Relaxed surfaces of NiS (R3m)

Miller indices refer to the conventional cell with roughly a = 9.6 Å, c = 3.1 Å. A slab's termination, or an adsorbate's site, needn't be the most stable one. Unless it was free, the lattice is the bulk crystal's, which may come from another functional.

A (10-10) slab (18 Ni and 18 S atoms), relaxed in r2SCAN with the first 12 atoms held:
36
Lattice="6.3065 0 0 0 9.5627 0 0 0 20.633" pbc="T T F"
Ni 1.499 3.528 9.751
Ni 4.652 3.528 9.751
Ni 1.499 6.035 9.751
Ni 4.652 6.035 9.751
Ni 2.55 0 10.34
Ni 5.703 0 10.34
S 1.051 1.607 10.859
S 4.205 1.607 10.859
S 0 4.781 10.882
S 3.154 4.781 10.882
S 1.051 7.956 10.859
S 4.205 7.956 10.859
S 1.351 3.254 7.59
S 4.562 3.275 7.566
S 1.409 6.288 7.566
S 4.505 6.309 7.59
S 2.793 0.262 7.837
S 5.946 9.3 7.84
Ni 2.977 4.757 7.952
Ni 6.13 4.806 7.952
Ni 4.613 1.317 8.527
Ni 1.461 8.245 8.527
Ni 0.984 1.296 8.597
Ni 4.136 8.267 8.597
Ni 2.518 1.254 12.507
Ni 5.654 1.27 12.514
Ni 2.501 8.292 12.515
Ni 5.671 8.308 12.508
Ni 0.663 4.781 13.084
Ni 3.816 4.782 13.084
S 2.279 3.278 13.506
S 5.431 3.282 13.516
S 2.277 6.28 13.516
S 5.432 6.284 13.506
S 0.912 0.025 13.632
S 4.065 9.538 13.632
